Relaxed point defects in LaAs2 (P21/c)

Each is one defect in a periodic cell, named by the atoms that it adds and removes. Nearby atoms may have rearranged, and its site needn't be the most stable one. Unless it was free, the lattice is the bulk crystal's, which may come from another functional.

One La vacancy (As32La15, charge -3), relaxed in r2SCAN+rVV10:
47
Lattice="8.4776 -6.9361 0.0021 -8.4776 -6.9361 -0.0021 -1.183 -6.9361 -10.2399" pbc="T T T"
As -6.712 -13.015 -9.75
As -2.492 -13.047 -9.707
As 1.73 -13.024 -9.722
As 5.922 -12.997 -9.687
La 2.251 -16.035 -8.831
La 2.283 -9.112 -8.8
La -1.974 -8.996 -8.752
La -1.989 -16.119 -8.747
As 0.284 -18.383 -8.57
As 4.402 -11.423 -8.583
As -3.948 -11.411 -8.514
As 0.28 -11.412 -8.496
As -4.176 -14.857 -6.842
As 0.087 -14.879 -6.829
As -4.219 -8.007 -6.821
As 0.078 -7.934 -6.846
La -6.256 -12.558 -6.564
La -1.92 -12.556 -6.545
La 2.38 -12.56 -6.546
As -5.69 -9.591 -5.652
As -1.352 -16.515 -5.644
As 2.892 -9.552 -5.609
As -1.318 -9.544 -5.643
As 4.487 -11.298 -4.667
As -4.105 -11.259 -4.635
As 0.206 -11.262 -4.621
As 0.167 -4.326 -4.6
La -3.465 -8.193 -3.786
La 0.721 -15.208 -3.686
La 4.998 -8.274 -3.695
La 0.73 -8.216 -3.705
As -1.247 -12.846 -3.397
As 2.989 -12.841 -3.383
As 2.974 -5.938 -3.388
As -1.241 -5.913 -3.333
As -5.657 -9.367 -1.758
As -1.446 -9.385 -1.752
As 2.775 -9.387 -1.759
As -1.445 -2.439 -1.704
La -3.416 -4.792 -1.453
La -3.443 -11.709 -1.444
La 0.79 -11.719 -1.42
La 0.794 -4.768 -1.431
As -7.093 -7.787 -0.509
As -2.867 -7.797 -0.506
As 1.328 -7.797 -0.495
As 5.563 -7.752 -0.537

One La vacancy (As32La15, charge -2, atomic moments summing to 0.5 μB), relaxed in r2SCAN+rVV10:
47
Lattice="8.4776 -6.9361 0.0021 -8.4776 -6.9361 -0.0021 -1.183 -6.9361 -10.2399" pbc="T T T"
As -2.485 -13.053 -9.705
As -6.718 -13.016 -9.743
As 1.734 -13.006 -9.707
As 5.903 -12.998 -9.709
La 2.257 -16.044 -8.82
La 2.286 -9.131 -8.81
La -1.972 -9.012 -8.768
La -1.982 -16.132 -8.75
As 0.271 -18.398 -8.559
As 4.398 -11.461 -8.581
As -3.94 -11.417 -8.517
As 0.265 -11.419 -8.486
As -4.175 -14.884 -6.856
As 0.079 -14.889 -6.825
As -4.212 -8.006 -6.825
As 0.069 -7.912 -6.843
La -6.233 -12.561 -6.568
La -1.923 -12.566 -6.543
La 2.37 -12.575 -6.533
As -5.686 -9.586 -5.653
As -1.312 -9.548 -5.664
As -1.339 -16.505 -5.617
As 2.88 -9.559 -5.622
As 4.484 -11.293 -4.67
As -4.097 -11.253 -4.64
As 0.2 -11.249 -4.598
As 0.166 -4.342 -4.613
La -3.469 -8.182 -3.797
La 0.733 -15.192 -3.67
La 4.984 -8.262 -3.713
La 0.734 -8.207 -3.701
As -1.248 -12.84 -3.386
As 2.997 -12.83 -3.389
As 2.972 -5.924 -3.395
As -1.244 -5.908 -3.332
As -5.654 -9.362 -1.758
As -1.438 -9.377 -1.752
As 2.789 -9.368 -1.751
As -1.454 -2.426 -1.708
La -3.455 -11.695 -1.466
La 0.794 -11.701 -1.41
La -3.413 -4.791 -1.449
La 0.796 -4.773 -1.425
As -7.09 -7.786 -0.506
As -2.858 -7.802 -0.499
As 1.327 -7.798 -0.498
As 5.544 -7.762 -0.532

One As vacancy (As31La16, charge +1), relaxed in r2SCAN+rVV10:
47
Lattice="8.4776 -6.9361 0.0021 -8.4776 -6.9361 -0.0021 -1.183 -6.9361 -10.2399" pbc="T T T"
As 1.722 -12.969 -9.753
As -6.783 -13.031 -9.747
As -2.544 -13.015 -9.718
As 5.954 -13.024 -9.738
La -1.988 -9.101 -8.852
La -1.931 -15.994 -8.809
La 2.216 -15.991 -8.795
La 2.266 -9.107 -8.823
As 0.259 -18.362 -8.499
As -3.956 -11.417 -8.5
As 0.274 -11.406 -8.493
As 4.568 -11.408 -8.472
As -4.122 -7.952 -6.871
As 0.063 -7.983 -6.88
As -4.112 -14.993 -6.802
As 0.119 -14.961 -6.734
La -6.11 -12.601 -6.657
La 2.29 -12.619 -6.572
La -1.862 -12.633 -6.544
La -1.898 -5.67 -6.522
As -1.378 -9.581 -5.653
As -5.611 -9.533 -5.696
As 2.82 -9.576 -5.639
As -4.054 -11.258 -4.64
As 0.179 -11.27 -4.604
As 4.415 -11.226 -4.64
As 0.446 -4.561 -4.411
La 0.768 -15.19 -3.729
La -3.496 -8.253 -3.698
La 0.688 -8.241 -3.707
La 4.869 -8.207 -3.716
As 2.759 -5.745 -3.502
As -1.263 -12.884 -3.376
As 3.016 -12.831 -3.384
As -1.268 -5.917 -3.374
As -1.498 -2.407 -1.824
As -5.68 -9.373 -1.745
As -1.439 -9.365 -1.714
As 2.767 -9.341 -1.749
La -3.434 -11.673 -1.412
La 0.789 -11.706 -1.444
La -3.457 -4.749 -1.414
La 0.753 -4.718 -1.313
As -7.134 -7.784 -0.536
As -2.902 -7.775 -0.509
As 5.554 -7.757 -0.544
As 1.353 -7.734 -0.529

One As vacancy (As31La16, charge -1), relaxed in r2SCAN+rVV10:
47
Lattice="8.4776 -6.9361 0.0021 -8.4776 -6.9361 -0.0021 -1.183 -6.9361 -10.2399" pbc="T T T"
As 1.735 -12.971 -9.77
As -6.785 -13.021 -9.708
As -2.509 -12.992 -9.726
As 5.97 -13.029 -9.727
La -1.919 -15.965 -8.772
La 2.22 -15.987 -8.767
La -1.969 -9.115 -8.837
La 2.269 -9.082 -8.824
As 0.271 -11.38 -8.575
As 0.249 -18.348 -8.495
As -3.975 -11.432 -8.485
As 4.564 -11.39 -8.493
As -4.121 -7.972 -6.854
As 0.084 -7.972 -6.863
As -4.146 -14.925 -6.806
As 0.155 -14.837 -6.787
La -1.852 -12.588 -6.562
La 2.288 -12.594 -6.605
La -6.207 -12.525 -6.48
La -1.941 -5.678 -6.517
As -5.581 -9.56 -5.642
As -1.363 -9.567 -5.635
As 2.857 -9.583 -5.63
As -4.008 -11.285 -4.612
As 0.204 -11.257 -4.608
As 4.421 -11.289 -4.601
As -0.166 -4.213 -4.631
La 0.718 -15.252 -3.789
La 4.981 -8.277 -3.734
La -3.495 -8.243 -3.678
La 0.724 -8.232 -3.701
As -1.231 -12.881 -3.395
As 2.954 -12.867 -3.397
As -1.319 -5.973 -3.367
As 3.039 -5.945 -3.375
As -5.682 -9.375 -1.751
As -1.475 -2.441 -1.778
As -1.418 -9.374 -1.7
As 2.795 -9.36 -1.745
La 0.796 -4.787 -1.512
La -3.418 -11.716 -1.441
La 0.798 -11.719 -1.439
La -3.467 -4.796 -1.423
As -7.138 -7.783 -0.538
As -2.865 -7.785 -0.483
As 1.372 -7.754 -0.524
As 5.572 -7.777 -0.505

One interstitial La atom (As32La17, charge +3), loosely relaxed in r2SCAN+rVV10:
49
Lattice="8.4776 -6.9361 0.0021 -8.4776 -6.9361 -0.0021 -1.183 -6.9361 -10.2399" pbc="T T T"
La -0.364 -14.749 -9.914
As -2.708 -13.098 -9.725
As -6.811 -13.029 -9.692
As 5.972 -13.025 -9.633
As 2.013 -12.871 -9.598
La 2.559 -16.131 -8.78
La -1.91 -9.127 -8.762
La 2.12 -9.203 -8.731
As 0.16 -11.654 -8.552
As 0.238 -18.204 -8.541
La -2.475 -16.396 -8.502
As 4.311 -11.7 -8.369
As -3.907 -11.461 -8.429
As 0.005 -15.054 -6.939
As 0.081 -8.031 -6.765
As -4.066 -7.93 -6.843
As -4.354 -14.908 -6.748
La -6.214 -12.508 -6.607
La -1.952 -12.692 -6.504
La -1.884 -5.704 -6.47
La 2.263 -12.724 -6.386
As -1.448 -16.542 -5.575
As 2.828 -9.686 -5.563
As -1.452 -9.612 -5.613
As -5.508 -9.512 -5.633
As -3.927 -11.157 -4.671
As 0.087 -11.335 -4.586
As 4.436 -11.339 -4.587
As 0.154 -4.326 -4.596
La 0.733 -15.227 -3.705
La 0.719 -8.358 -3.724
La 4.926 -8.3 -3.631
La -3.467 -8.227 -3.639
As 2.823 -5.622 -3.634
As -1.316 -12.946 -3.36
As 2.968 -12.901 -3.346
As -1.184 -5.978 -3.332
As -5.653 -9.366 -1.725
As -1.375 -2.494 -1.718
As 2.764 -9.596 -1.599
As 2.831 -7.14 -1.622
La -3.406 -11.729 -1.472
As -1.347 -9.292 -1.478
La -3.473 -4.821 -1.451
La 0.779 -4.627 -1.475
La 0.735 -11.8 -1.415
As -7.143 -7.815 -0.503
As 5.744 -7.832 -0.491
As -3.093 -7.849 -0.44

One interstitial La atom (As32La17, charge +4, atomic moments summing to 0.6 μB), loosely relaxed in r2SCAN+rVV10:
49
Lattice="8.4776 -6.9361 0.0021 -8.4776 -6.9361 -0.0021 -1.183 -6.9361 -10.2399" pbc="T T T"
La -0.307 -14.725 -9.941
As -2.703 -13.126 -9.716
As -6.818 -13.021 -9.707
As 5.99 -13.011 -9.634
As 2.11 -12.847 -9.572
La 2.56 -16.15 -8.753
La -1.918 -9.123 -8.753
La 2.117 -9.215 -8.735
As 0.237 -18.215 -8.554
As 0.195 -11.683 -8.583
La -2.452 -16.401 -8.549
As -3.887 -11.471 -8.435
As 4.33 -11.712 -8.333
As 0.031 -15.06 -6.936
As -4.337 -14.942 -6.756
As 0.07 -8.051 -6.771
As -4.077 -7.966 -6.803
La -6.212 -12.547 -6.656
La -1.946 -12.72 -6.502
La -1.872 -5.712 -6.458
La 2.259 -12.729 -6.36
As -1.437 -16.535 -5.606
As 2.829 -9.7 -5.561
As -5.525 -9.567 -5.614
As -1.457 -9.641 -5.612
As 0.079 -11.348 -4.583
As 4.441 -11.347 -4.581
As -3.96 -11.243 -4.614
As 0.163 -4.322 -4.596
La 0.728 -15.218 -3.692
La 0.705 -8.362 -3.741
La 4.946 -8.312 -3.667
As 2.602 -5.562 -3.658
La -3.47 -8.239 -3.64
As -1.322 -12.953 -3.344
As 2.978 -12.903 -3.333
As -1.176 -5.967 -3.321
As -5.659 -9.367 -1.722
As 2.828 -7.057 -1.711
As -1.427 -2.448 -1.718
As 2.797 -9.525 -1.598
As -1.325 -9.274 -1.488
La 0.751 -11.776 -1.435
La -3.371 -11.686 -1.441
La -3.471 -4.816 -1.447
La 0.721 -4.576 -1.432
As -3.087 -7.859 -0.451
As -7.148 -7.806 -0.509
As 5.71 -7.793 -0.452

One interstitial As atom (As33La16, charge +1), loosely relaxed in r2SCAN+rVV10:
49
Lattice="8.4776 -6.9361 0.0021 -8.4776 -6.9361 -0.0021 -1.183 -6.9361 -10.2399" pbc="T T T"
As -2.544 -12.996 -9.714
As 1.739 -13.006 -9.703
As 5.889 -12.991 -9.72
La 2.318 -15.959 -8.776
La -1.93 -9.1 -8.753
La 2.273 -9.149 -8.809
La -2.034 -15.945 -8.735
As -8.312 -13.206 -8.748
As -4.001 -11.426 -8.511
As 0.269 -11.448 -8.472
As 4.497 -11.418 -8.461
As 0.15 -17.87 -8.13
As 0.074 -14.865 -6.814
As -4.245 -14.846 -6.832
As -4.093 -7.934 -6.829
As 0.044 -8.081 -6.712
La -1.911 -12.566 -6.514
La 2.332 -12.563 -6.513
La -6.144 -12.478 -6.473
La -1.913 -5.55 -6.451
As 2.848 -9.551 -5.595
As -5.506 -9.529 -5.603
As -1.404 -16.412 -5.543
As -1.414 -9.695 -5.493
As -3.987 -11.268 -4.578
As 4.421 -11.221 -4.591
As 0.153 -4.271 -4.562
As 0.185 -11.304 -4.538
La 0.778 -15.172 -3.75
La 4.972 -8.207 -3.677
La 0.742 -8.271 -3.632
La -3.449 -8.235 -3.646
As 2.968 -5.916 -3.4
As -1.233 -12.904 -3.295
As 3.027 -12.813 -3.323
As -1.229 -5.901 -3.344
As -5.585 -9.612 -1.93
As -1.39 -9.414 -1.687
As 2.816 -9.37 -1.652
As -1.367 -2.382 -1.721
La -3.337 -4.693 -1.459
La -3.426 -11.732 -1.444
La 0.793 -11.685 -1.362
La 0.829 -4.796 -1.413
As -7.001 -8.043 -0.738
As -2.874 -7.807 -0.509
As 1.352 -7.767 -0.46
As 5.61 -7.829 -0.497
As -5.324 -6.385 -0.013

One interstitial As atom (As33La16, charge +3), loosely relaxed in r2SCAN+rVV10:
49
Lattice="8.4776 -6.9361 0.0021 -8.4776 -6.9361 -0.0021 -1.183 -6.9361 -10.2399" pbc="T T T"
As 1.783 -13.018 -9.768
As -6.779 -13.01 -9.737
As -2.529 -13.024 -9.749
As 5.973 -12.969 -9.723
La -1.925 -16.051 -9.047
La 2.273 -16.068 -8.858
La 2.249 -9.096 -8.902
La -1.96 -9.068 -8.752
As 0.313 -11.418 -8.552
As 0.252 -18.377 -8.514
As -3.943 -11.418 -8.535
As 4.522 -11.387 -8.521
As 0.109 -14.823 -6.984
As -4.019 -14.934 -6.899
As -4.173 -7.964 -6.903
As 0.13 -7.916 -6.877
La -6.079 -12.577 -6.617
La 2.302 -12.587 -6.635
La -1.866 -12.524 -6.587
La -1.911 -5.594 -6.569
As -1.755 -16.017 -6.028
As -5.609 -9.58 -5.699
As -1.313 -9.528 -5.653
As 2.864 -9.49 -5.704
As 4.235 -11.306 -4.692
As -4.023 -11.239 -4.66
As 0.231 -11.235 -4.64
As 0.412 -4.569 -4.46
La 0.749 -15.153 -3.803
As 6.676 -10.626 -3.842
La -3.536 -8.267 -3.767
La 0.796 -8.235 -3.733
La 4.928 -8.089 -3.647
As 2.938 -12.883 -3.367
As -1.229 -12.808 -3.419
As 2.98 -5.83 -3.423
As -1.262 -6.087 -3.201
As -1.442 -9.323 -1.855
As 2.835 -9.373 -1.788
As -5.713 -9.346 -1.794
As -1.204 -2.225 -1.592
La 0.807 -11.697 -1.466
La -3.428 -11.631 -1.456
La -3.493 -4.754 -1.357
La 0.828 -4.766 -1.348
As -7.165 -7.766 -0.555
As -2.903 -7.764 -0.593
As 1.427 -7.765 -0.568
As 5.567 -7.709 -0.508

One interstitial As atom (As33La16, charge -1), loosely relaxed in r2SCAN+rVV10:
49
Lattice="8.4776 -6.9361 0.0021 -8.4776 -6.9361 -0.0021 -1.183 -6.9361 -10.2399" pbc="T T T"
As -6.354 -13.344 -10.141
As -2.581 -13.001 -9.734
As 1.745 -13.014 -9.715
As 5.82 -12.948 -9.628
La -2.072 -15.953 -8.769
La 2.308 -15.958 -8.786
As -8.326 -13.193 -8.784
La 2.264 -9.127 -8.777
La -1.91 -9.037 -8.769
As 0.255 -11.454 -8.486
As -3.962 -11.371 -8.495
As 4.385 -11.347 -8.442
As 0.132 -17.835 -8.16
As 0.066 -14.873 -6.816
As -4.233 -14.814 -6.812
As 0.032 -7.99 -6.764
As -4.098 -7.929 -6.832
La -1.91 -12.562 -6.51
La 2.305 -12.555 -6.502
La -6.178 -12.45 -6.523
La -1.95 -5.515 -6.485
As -5.486 -9.537 -5.597
As 2.84 -9.523 -5.601
As -1.418 -16.41 -5.539
As -1.392 -9.709 -5.495
As -3.95 -11.268 -4.579
As 4.417 -11.201 -4.611
As 0.147 -4.275 -4.575
As 0.161 -11.344 -4.523
La 0.79 -15.2 -3.716
La -3.425 -8.28 -3.641
La 0.727 -8.31 -3.648
La 4.954 -8.216 -3.649
As 3.045 -12.827 -3.356
As -1.232 -5.918 -3.366
As 2.941 -5.918 -3.423
As -1.218 -12.966 -3.261
As -5.581 -9.626 -1.935
As -1.319 -9.486 -1.686
As 2.796 -9.417 -1.679
As -1.375 -2.376 -1.698
La -3.412 -11.735 -1.453
La -3.35 -4.695 -1.484
La 0.83 -4.808 -1.417
La 0.871 -11.784 -1.289
As -6.901 -8.008 -0.7
As -2.905 -7.83 -0.551
As 1.352 -7.786 -0.474
As 5.593 -7.792 -0.486

One interstitial As atom (As33La16, charge -3), loosely relaxed in r2SCAN+rVV10:
49
Lattice="8.4776 -6.9361 0.0021 -8.4776 -6.9361 -0.0021 -1.183 -6.9361 -10.2399" pbc="T T T"
As 6.147 -13.149 -9.847
As -2.621 -12.904 -9.791
As 1.704 -12.992 -9.725
La 2.173 -9.003 -8.853
As -0.304 -17.868 -8.802
La 2.18 -16.013 -8.808
La -2.207 -15.829 -8.772
La -1.976 -9.06 -8.748
As -4.017 -11.363 -8.471
As 0.233 -11.374 -8.535
As 4.261 -11.104 -8.513
As -7.362 -12.688 -8.23
As -4.152 -7.775 -6.986
As 0.101 -7.61 -6.936
As 0.113 -14.837 -6.832
As -4.266 -14.731 -6.782
La 6.444 -12.337 -6.734
La -1.879 -12.564 -6.614
La 2.306 -12.436 -6.61
La -5.773 -12.307 -5.924
As -1.409 -16.333 -5.611
As -1.579 -9.671 -5.598
As -5.354 -9.359 -5.593
As 2.78 -9.42 -5.608
As 4.395 -11.122 -4.662
As 0.105 -4.247 -4.684
As 0.106 -11.233 -4.649
As -3.498 -10.926 -4.538
La 0.816 -15.209 -3.71
La 0.705 -8.187 -3.662
La 4.939 -8.205 -3.624
La -3.442 -8.102 -3.604
As -1.291 -12.898 -3.457
As 2.982 -12.74 -3.459
As -1.296 -5.809 -3.436
As 2.934 -6.115 -3.14
As -5.55 -9.525 -1.847
As -1.401 -2.496 -1.811
As -1.388 -9.371 -1.699
As 2.736 -9.372 -1.69
La 0.731 -11.678 -1.529
La 0.849 -4.753 -1.472
La -3.463 -4.667 -1.472
La -3.406 -11.719 -1.394
As -7.528 -7.798 -0.691
As -2.989 -7.728 -0.583
As 5.682 -7.854 -0.498
As 1.286 -7.771 -0.448
As -5.57 -6.436 -0.164

One interstitial As atom (As33La16, charge +2, atomic moments summing to 0.6 μB), loosely relaxed in r2SCAN+rVV10:
49
Lattice="8.4776 -6.9361 0.0021 -8.4776 -6.9361 -0.0021 -1.183 -6.9361 -10.2399" pbc="T T T"
As -6.772 -13.013 -9.763
As -2.53 -13.013 -9.753
As 1.778 -12.969 -9.743
As 5.945 -12.913 -9.705
La -1.922 -16.038 -9.031
La 2.284 -16.036 -8.851
La 2.254 -9.094 -8.903
La -1.981 -9.038 -8.802
As 0.288 -18.356 -8.503
As -3.941 -11.398 -8.55
As 0.282 -11.393 -8.539
As 4.51 -11.329 -8.487
As -4.037 -14.904 -6.921
As 0.15 -14.833 -6.936
As -4.176 -7.951 -6.882
As 0.108 -7.94 -6.902
La -6.07 -12.593 -6.657
La 2.311 -12.554 -6.613
La -1.868 -12.529 -6.584
La -1.902 -5.596 -6.576
As -1.742 -16.014 -6.044
As -5.628 -9.583 -5.688
As -1.328 -9.537 -5.665
As 2.883 -9.438 -5.721
As 4.26 -11.27 -4.664
As -4.029 -11.247 -4.659
As 0.226 -11.238 -4.644
As 0.514 -4.75 -4.459
As -1.666 -3.797 -3.979
La 0.702 -15.188 -3.755
La -3.547 -8.28 -3.763
La 0.81 -8.257 -3.758
La 4.967 -8.142 -3.62
As 2.936 -12.897 -3.377
As -1.226 -12.804 -3.413
As 3.01 -5.864 -3.402
As -1.238 -6.174 -3.199
As -5.729 -9.355 -1.79
As 2.823 -9.36 -1.768
As -1.435 -9.323 -1.845
As -1.479 -2.262 -1.636
La 0.809 -11.692 -1.459
La -3.427 -11.624 -1.445
La 0.808 -4.761 -1.356
La -3.464 -4.74 -1.416
As -7.158 -7.759 -0.553
As -2.897 -7.753 -0.593
As 1.434 -7.742 -0.552
As 5.545 -7.607 -0.424

One interstitial As atom (As33La16, charge +4, atomic moments summing to 0.6 μB), loosely relaxed in r2SCAN+rVV10:
49
Lattice="8.4776 -6.9361 0.0021 -8.4776 -6.9361 -0.0021 -1.183 -6.9361 -10.2399" pbc="T T T"
As 1.786 -13.018 -9.759
As -6.794 -13.008 -9.741
As -2.536 -13.032 -9.736
As 5.989 -12.977 -9.723
La -1.929 -16.056 -9.054
La 2.273 -16.069 -8.864
La 2.261 -9.102 -8.913
La -1.962 -9.077 -8.742
As 0.235 -18.385 -8.536
As -3.953 -11.425 -8.529
As 0.318 -11.415 -8.53
As 4.525 -11.402 -8.529
As 0.091 -14.841 -6.97
As -4.025 -14.931 -6.912
As -4.168 -7.958 -6.905
As 0.145 -7.948 -6.862
La -6.095 -12.583 -6.639
La 2.299 -12.605 -6.639
La -1.866 -12.535 -6.58
La -1.9 -5.607 -6.572
As -1.785 -16.045 -6.023
As -5.612 -9.574 -5.723
As -1.321 -9.542 -5.651
As 2.882 -9.488 -5.684
As 4.288 -11.311 -4.765
As -4.042 -11.231 -4.655
As 0.224 -11.244 -4.637
As 0.467 -4.594 -4.397
La 0.766 -15.126 -3.822
La -3.538 -8.262 -3.762
As -1.814 -3.698 -3.795
La 0.784 -8.26 -3.726
La 4.906 -8.027 -3.672
As 2.873 -5.777 -3.459
As -1.237 -12.814 -3.414
As 3.001 -12.822 -3.363
As -1.256 -6.092 -3.18
As -1.456 -9.321 -1.852
As 2.847 -9.373 -1.795
As -5.728 -9.348 -1.803
As -1.144 -2.178 -1.611
La 0.808 -11.685 -1.475
La -3.424 -11.633 -1.443
La 0.809 -4.76 -1.299
La -3.478 -4.74 -1.335
As -7.184 -7.773 -0.578
As -2.906 -7.758 -0.593
As 1.439 -7.769 -0.573
As 5.58 -7.727 -0.528

La in place of one As atom (As31La17, charge +2), relaxed in r2SCAN+rVV10:
48
Lattice="8.4776 -6.9361 0.0021 -8.4776 -6.9361 -0.0021 -1.183 -6.9361 -10.2399" pbc="T T T"
As -6.788 -13.002 -9.654
As 6.024 -13.047 -9.684
As -2.617 -12.903 -9.747
As 1.788 -12.947 -9.72
La -1.978 -15.815 -9.195
La -1.981 -9.164 -8.882
La 2.165 -16.028 -8.771
La 2.306 -9.119 -8.833
As 0.135 -18.348 -8.467
As 0.29 -11.389 -8.538
As -4.038 -11.393 -8.435
As 4.686 -11.382 -8.411
As -4.221 -8.051 -6.872
As 0.197 -8.094 -6.906
As -4.053 -14.886 -6.817
As 0.097 -14.794 -6.755
La 2.319 -12.551 -6.575
La -6.228 -12.552 -6.485
La -1.881 -12.527 -6.548
La -1.94 -6.147 -6.466
La -1.802 -16.886 -6.292
As -1.364 -9.543 -5.664
As -5.638 -9.617 -5.61
As 2.97 -9.561 -5.62
As -4.043 -11.288 -4.582
As 4.504 -11.312 -4.558
As 0.19 -11.221 -4.58
As -0.014 -4.424 -4.516
La 0.759 -15.195 -3.692
La -3.572 -8.259 -3.713
La 0.726 -8.204 -3.695
La 4.866 -8.083 -3.596
As -1.233 -12.844 -3.372
As 2.966 -12.824 -3.384
As -1.351 -6.033 -3.26
As 2.979 -5.851 -3.287
As -1.486 -9.303 -1.816
As -1.496 -2.372 -1.798
As -5.685 -9.362 -1.724
As 2.777 -9.342 -1.728
La -3.403 -11.665 -1.386
La 0.798 -11.71 -1.425
La 0.771 -4.753 -1.427
La -3.5 -4.705 -1.405
As -2.992 -7.697 -0.581
As 1.456 -7.677 -0.553
As -7.124 -7.758 -0.499
As 5.569 -7.743 -0.465

La in place of one As atom (As31La17, charge +4), loosely relaxed in r2SCAN+rVV10:
48
Lattice="8.4776 -6.9361 0.0021 -8.4776 -6.9361 -0.0021 -1.183 -6.9361 -10.2399" pbc="T T T"
As -2.551 -13.003 -9.758
As 1.714 -12.962 -9.787
As 5.928 -13.041 -9.77
As -6.755 -13.032 -9.75
La -1.936 -16.018 -8.929
La -1.977 -9.134 -8.907
La 2.196 -16.023 -8.841
La 2.311 -9.139 -8.821
As 0.242 -18.405 -8.491
As -3.961 -11.409 -8.532
As 0.282 -11.406 -8.517
As 4.6 -11.421 -8.459
As 0.129 -8.057 -6.914
As -4.147 -7.994 -6.913
As -3.98 -15.086 -6.671
As 0.138 -15.046 -6.693
La -6.062 -12.639 -6.714
La -1.867 -12.62 -6.601
La 2.28 -12.616 -6.621
La -1.927 -5.922 -6.642
As -5.606 -9.567 -5.72
As -1.381 -9.607 -5.698
As 2.711 -9.556 -5.643
La 6.776 -9.691 -4.974
As 4.284 -11.195 -4.654
As -4.014 -11.264 -4.648
As 0.147 -11.309 -4.598
As 0.605 -4.516 -4.52
La 0.999 -15.018 -3.652
La -3.482 -8.276 -3.724
La 0.589 -8.233 -3.697
La 4.485 -7.948 -3.519
As -1.277 -5.739 -3.521
As 2.663 -5.584 -3.512
As -1.297 -12.971 -3.412
As 3.062 -12.826 -3.357
As 6.932 -9.269 -1.935
As -5.63 -9.375 -1.724
As -1.457 -9.355 -1.739
As 2.637 -9.368 -1.713
La 0.764 -11.747 -1.432
La -3.412 -11.637 -1.393
La -3.454 -4.713 -1.417
La 0.73 -4.648 -1.319
As 5.525 -7.748 -0.551
As -7.078 -7.801 -0.508
As -2.919 -7.755 -0.541
As 1.308 -7.683 -0.531

La in place of one As atom (As31La17, charge +6), loosely relaxed in r2SCAN+rVV10:
48
Lattice="8.4776 -6.9361 0.0021 -8.4776 -6.9361 -0.0021 -1.183 -6.9361 -10.2399" pbc="T T T"
As 5.96 -13.162 -9.839
As -6.92 -13.174 -9.689
As -2.545 -12.844 -9.744
As 2.093 -12.787 -9.486
La -2.021 -16.025 -8.789
La 2.151 -15.871 -8.762
La -1.956 -9.177 -8.849
La 2.319 -9.162 -8.836
As 4.354 -11.657 -8.685
As 0.229 -18.337 -8.598
As -3.987 -11.361 -8.363
As 0.381 -11.437 -8.412
As 0.163 -8.033 -6.999
As -4.107 -14.941 -6.854
As -4.156 -8.008 -6.893
As 0.025 -14.939 -6.834
La -1.859 -5.755 -6.732
La -6.161 -12.586 -6.622
La -1.892 -12.576 -6.525
La 2.33 -12.655 -6.351
As -1.333 -16.697 -5.655
As 3.032 -9.653 -5.684
As -5.645 -9.621 -5.72
As -1.292 -9.502 -5.694
As -4.07 -11.311 -4.677
As 4.575 -11.344 -4.582
As 0.188 -11.213 -4.589
As 0.212 -4.589 -4.564
La 0.938 -8.161 -3.987
La -3.597 -8.421 -3.899
La 5.051 -8.26 -3.75
La 0.725 -15.313 -3.749
As -1.201 -12.88 -3.451
As 3.047 -5.925 -3.373
As 3.218 -12.862 -3.212
La -1.885 -5.565 -2.664
As -1.43 -2.612 -1.812
As -5.499 -9.309 -1.749
As 2.613 -9.2 -1.73
As -1.232 -8.873 -1.736
La -3.319 -11.718 -1.58
La 0.783 -11.748 -1.502
La 1.157 -4.609 -1.243
La -4.014 -4.328 -0.872
As 0.928 -7.742 -0.802
As -7.17 -7.885 -0.614
As 5.551 -7.915 -0.623
As -2.956 -7.564 -0.506

La in place of one As atom (As31La17, charge -2), loosely relaxed in r2SCAN+rVV10:
48
Lattice="8.4776 -6.9361 0.0021 -8.4776 -6.9361 -0.0021 -1.183 -6.9361 -10.2399" pbc="T T T"
As -2.72 -12.829 -9.773
As -6.489 -13.188 -9.73
As 1.827 -12.97 -9.718
As 6.083 -13.004 -9.659
La -2.093 -15.787 -9.305
La -1.952 -9.128 -8.873
La 2.127 -16.009 -8.721
La 2.346 -9.148 -8.721
As 0.304 -11.414 -8.541
As -0.128 -18.078 -8.356
As 4.62 -11.372 -8.419
As -4.039 -11.269 -8.429
As -4.045 -14.579 -6.905
As 0.158 -8.067 -6.895
As -4.165 -8.024 -6.858
As 0.137 -14.733 -6.715
La -6.28 -12.466 -6.564
La -1.871 -12.514 -6.572
La 2.345 -12.547 -6.52
La -1.925 -6.022 -6.468
La -1.94 -16.73 -6.3
As -5.58 -9.587 -5.581
As -1.307 -9.572 -5.612
As 3.155 -9.527 -5.642
As 4.393 -11.372 -4.573
As -4.025 -11.297 -4.598
As 0.276 -11.326 -4.57
As -0.066 -4.339 -4.52
La 0.827 -15.204 -3.673
La 0.791 -8.31 -3.698
La 4.925 -8.106 -3.657
La -3.469 -8.318 -3.59
As -1.19 -12.906 -3.364
As 2.935 -13.077 -3.298
As -1.238 -6.086 -3.266
As 2.989 -5.894 -3.326
As -1.286 -9.539 -1.849
As -1.45 -2.361 -1.794
As -5.634 -9.511 -1.699
As 2.843 -9.366 -1.713
La -3.471 -4.676 -1.522
La 0.884 -11.78 -1.384
La -3.339 -11.708 -1.418
La 0.792 -4.812 -1.426
As -6.977 -7.848 -0.465
As 1.476 -7.724 -0.542
As -3.297 -7.493 -0.497
As 5.595 -7.742 -0.441
